Relaxed structures: Pm-3n V3Ge(100) on P63/mmc Lu(10-11)

3 cells of V3Ge(100) on 3 of Lu(10-11), with [011] along [2-1-1-3]; the film is strained by +1.7% and −3.9% in the plane and +1.1% along its normal. The learned potential PET-MAD placed the film on the substrate, for up to three pairs of terminations. DFT then relaxed up to 6 Å on each side of the interface, with the rest of the substrate held and the rest of the film rigid, and the same atoms of each slab alone.

The interface (15 Ge, 30 Lu and 45 V atoms), relaxed in r2SCAN+rVV10:
90
Lattice="1.7499 6.2451 0 -10.4995 0 0 0 0 38.4" pbc="T T F"
Lu -6.995 1.165 7.494
Lu -3.495 1.165 7.494
Lu 0.005 1.165 7.494
Lu -6.998 4.534 7.937
Lu -3.498 4.534 7.937
Lu 0.002 4.534 7.937
Lu -8.749 2.598 9.965
Lu -5.249 2.598 9.965
Lu -1.75 2.598 9.965
Lu -8.746 5.961 10.441
Lu -5.247 5.961 10.441
Lu -1.747 5.961 10.441
Lu -7 4.006 12.584
Lu -3.5 4.006 12.584
Lu 0 4.006 12.584
Lu -8.75 1.129 13.026
Lu -5.25 1.129 13.026
Lu -1.75 1.129 13.026
Lu -5.287 5.61 15.184
Lu -1.885 5.424 15.347
Lu -8.696 5.485 15.289
Lu -3.452 2.499 15.565
Lu 0.023 2.667 15.576
Lu -6.822 2.682 15.672
Lu -1.765 0.449 17.747
Lu -8.734 1.099 17.799
Lu -4.532 4.292 17.939
Lu -5.23 1.069 18.497
Lu -8.007 4.424 18.485
Lu -1.219 3.489 18.632
Ge -3.291 2.071 20.436
Ge -5.672 6.156 20.358
V -1.145 0.465 20.611
V -9.648 1.538 20.595
V -7.566 2.506 20.61
V -5.537 3.553 20.634
V -1.468 5.702 20.621
Ge 0.723 4.112 20.665
V -3.461 4.657 20.667
V -5.366 1.01 21.616
V -7.713 5.165 21.604
V -1.3 3.063 21.687
V -8.01 0.95 22.831
V -5.076 5.201 22.833
V -2.748 1.038 22.866
Ge -0.125 0.986 22.924
V -3.935 3.018 22.875
V -9.156 3.105 22.95
Ge -6.555 3.078 22.93
V 0.151 5.124 22.943
Ge -2.457 5.158 22.95
V -5.387 0.995 24.048
V -7.715 5.154 24.047
V -1.29 3.071 24.072
V -1.173 0.489 25.279
V -9.583 1.488 25.273
Ge -3.34 2.028 25.272
V -7.587 2.575 25.27
V -5.499 3.572 25.269
Ge 0.75 4.114 25.301
V -3.515 4.653 25.278
V -1.42 5.651 25.276
Ge -5.671 6.194 25.256
V -5.379 0.99 26.473
V -1.296 3.072 26.473
V -7.712 5.153 26.473
V -8.012 0.963 27.649
Ge -0.129 0.989 27.612
V -3.929 3.045 27.649
Ge -6.545 3.071 27.612
V 0.154 5.127 27.649
Ge -2.462 5.153 27.612
V -2.745 1.016 27.65
V -9.162 3.098 27.65
V -5.078 5.179 27.65
V -5.381 0.99 28.928
V -1.298 3.072 28.928
V -7.714 5.153 28.928
V -1.078 0.516 29.983
V -9.687 1.463 29.991
V -7.494 2.598 29.983
V -5.604 3.544 29.991
V -3.411 4.679 29.983
V -1.521 5.626 29.991
Ge -3.34 2.031 30.094
Ge 0.743 4.113 30.094
Ge -5.673 6.194 30.094
V -5.386 0.999 31.125
V -1.303 3.081 31.125
V -7.719 5.162 31.125

The strained slab of Pm-3n V3Ge(100) alone (15 Ge and 45 V atoms), relaxed in r2SCAN+rVV10:
60
Lattice="1.7499 6.2451 0 -10.4995 0 0 0 0 24" pbc="T T F"
Ge -3.293 2.07 6.642
Ge 0.79 4.151 6.642
Ge -5.627 6.233 6.642
V -1.023 0.552 6.822
V -9.648 1.506 6.822
V -7.439 2.634 6.822
V -5.565 3.587 6.822
V -3.356 4.715 6.822
V -1.482 5.669 6.822
V -5.335 1.029 7.723
V -1.252 3.111 7.723
V -7.668 5.192 7.723
V -7.968 0.992 9.047
V -2.703 1.066 9.048
V -9.119 3.148 9.048
V -3.884 3.074 9.047
V -5.036 5.23 9.048
V 0.199 5.155 9.047
Ge -0.085 1.029 9.139
Ge -6.502 3.111 9.139
Ge -2.418 5.192 9.139
V -5.335 1.029 10.233
V -1.252 3.111 10.233
V -7.668 5.193 10.233
V -1.13 0.531 11.437
V -9.54 1.527 11.438
Ge -3.293 2.07 11.434
V -7.547 2.612 11.437
V -5.457 3.609 11.438
Ge 0.79 4.152 11.434
V -3.464 4.694 11.437
V -1.373 5.69 11.438
Ge -5.627 6.233 11.434
V -5.335 1.03 12.633
V -1.252 3.111 12.633
V -7.669 5.193 12.633
V -7.968 1.003 13.809
Ge -0.085 1.029 13.772
V -2.702 1.056 13.81
V -9.118 3.137 13.81
Ge -6.502 3.111 13.772
V -3.885 3.085 13.809
V -5.035 5.219 13.81
Ge -2.418 5.192 13.772
V 0.198 5.167 13.809
V -5.338 1.03 15.088
V -1.254 3.111 15.088
V -7.671 5.193 15.088
V -1.034 0.555 16.143
V -7.451 2.637 16.143
V -3.367 4.719 16.143
V -9.644 1.502 16.151
V -5.561 3.584 16.151
V -1.477 5.666 16.151
Ge -3.297 2.071 16.254
Ge 0.786 4.152 16.254
Ge -5.63 6.234 16.254
V -5.343 1.039 17.285
V -1.26 3.12 17.285
V -7.676 5.202 17.285

The interface (15 Ge, 30 Lu and 45 V atoms), relaxed in r2SCAN+rVV10:
90
Lattice="1.7499 6.2451 0 -10.4995 0 0 0 0 35.84" pbc="T T F"
Lu -6.995 1.165 6.542
Lu -3.495 1.165 6.542
Lu 0.005 1.165 6.542
Lu -6.998 4.534 6.985
Lu -3.498 4.534 6.985
Lu 0.002 4.534 6.985
Lu -8.749 2.598 9.012
Lu -5.249 2.598 9.012
Lu -1.75 2.598 9.012
Lu -8.746 5.961 9.489
Lu -5.247 5.961 9.489
Lu -1.747 5.961 9.489
Lu -7 4.006 11.632
Lu -3.5 4.006 11.632
Lu 0 4.006 11.632
Lu -8.75 1.129 12.074
Lu -5.25 1.129 12.074
Lu -1.75 1.129 12.074
Lu -8.778 5.62 14.194
Lu -5.331 5.409 14.347
Lu -1.767 5.449 14.265
Lu -6.927 2.542 14.545
Lu -3.383 2.475 14.686
Lu 0.089 2.687 14.728
Lu -5.505 0.348 16.952
Lu -1.554 0.66 17.085
Lu -8.681 1.225 17.136
Lu -8.116 4.389 17.059
Lu -4.995 3.433 17.26
Lu -1.652 4.012 17.316
V -3.661 1.286 18.836
V 0.595 3.31 18.882
V -5.865 5.452 18.903
V -7.375 3.41 19.844
Ge -0.644 5.438 19.829
V -3.276 5.469 19.837
V -6.157 1.207 19.856
V -8.513 5.414 19.919
Ge -8.769 1.263 20.006
V -0.871 1.367 19.978
Ge -4.768 3.347 20.046
V -2.183 3.274 20.073
V -3.521 1.258 21.064
V 0.496 3.357 21.067
V -5.905 5.43 21.109
Ge -5.591 0.22 22.286
V -9.832 0.755 22.328
V -7.776 1.759 22.342
V -3.689 3.843 22.342
Ge -7.932 4.374 22.301
V -1.656 4.922 22.291
V 0.38 5.923 22.282
Ge -1.506 2.292 22.367
V -5.752 2.837 22.351
V -3.571 1.259 23.515
V 0.539 3.349 23.518
V -5.89 5.433 23.518
V -6.189 1.235 24.697
Ge -8.805 1.263 24.696
V -0.921 1.291 24.698
Ge -4.721 3.345 24.696
V -2.106 3.317 24.697
V -7.338 3.373 24.698
V -8.523 5.399 24.697
Ge -0.638 5.427 24.696
V -3.255 5.454 24.698
V -3.558 1.262 25.875
V 0.525 3.344 25.875
V -5.891 5.426 25.875
Ge -5.6 0.221 27.012
Ge -1.517 2.302 27.012
Ge -7.933 4.384 27.012
V -9.844 0.761 27.064
V -7.769 1.765 27.075
V -5.761 2.843 27.064
V -3.686 3.847 27.075
V -1.678 4.925 27.064
V 0.397 5.929 27.075
V -3.559 1.266 28.376
V 0.524 3.348 28.376
V -5.892 5.429 28.376
V -6.14 1.157 29.34
V -0.997 1.367 29.347
V -2.057 3.238 29.34
V -7.413 3.449 29.347
V -8.473 5.32 29.34
V -3.33 5.531 29.347
Ge -8.816 1.263 29.43
Ge -4.733 3.344 29.43
Ge -0.65 5.426 29.43

The strained slab of Pm-3n V3Ge(100) alone (15 Ge and 45 V atoms), relaxed in r2SCAN+rVV10:
60
Lattice="1.7499 6.2451 0 -10.4995 0 0 0 0 24" pbc="T T F"
V -3.575 1.216 6.701
V 0.545 3.323 6.7
V -5.886 5.395 6.702
Ge -8.803 1.232 7.723
Ge -4.72 3.312 7.722
Ge -0.637 5.394 7.723
V -6.195 1.172 7.884
V -0.912 1.292 7.886
V -2.111 3.251 7.884
V -7.328 3.372 7.886
V -8.53 5.338 7.884
V -3.242 5.45 7.887
V -3.552 1.232 8.866
V 0.528 3.312 8.866
V -5.887 5.395 8.866
Ge -5.595 0.19 10.215
V -9.836 0.726 10.154
V -7.77 1.738 10.154
Ge -1.512 2.272 10.217
V -5.753 2.807 10.154
V -3.687 3.818 10.154
Ge -7.929 4.354 10.216
V -1.67 4.889 10.154
V 0.396 5.9 10.154
V -3.554 1.231 11.398
V 0.53 3.313 11.398
V -5.887 5.395 11.397
Ge -8.802 1.232 12.546
V -6.187 1.204 12.546
V -0.919 1.26 12.548
V -7.335 3.341 12.548
Ge -4.719 3.314 12.546
V -2.104 3.286 12.546
V -8.52 5.367 12.546
V -3.252 5.423 12.548
Ge -0.636 5.395 12.546
V -3.555 1.231 13.725
V 0.528 3.313 13.725
V -5.889 5.395 13.725
Ge -5.597 0.189 14.861
V -9.842 0.73 14.914
V -7.767 1.734 14.925
Ge -1.514 2.271 14.861
V -5.759 2.812 14.914
V -3.684 3.816 14.925
Ge -7.931 4.353 14.861
V -1.676 4.893 14.914
V 0.399 5.897 14.925
V -3.557 1.234 16.226
V 0.526 3.316 16.226
V -5.89 5.398 16.226
V -6.138 1.125 17.19
V -0.994 1.336 17.197
V -2.054 3.207 17.19
V -7.411 3.418 17.197
V -8.471 5.289 17.19
V -3.327 5.499 17.197
Ge -8.814 1.231 17.28
Ge -4.731 3.313 17.28
Ge -0.648 5.395 17.28
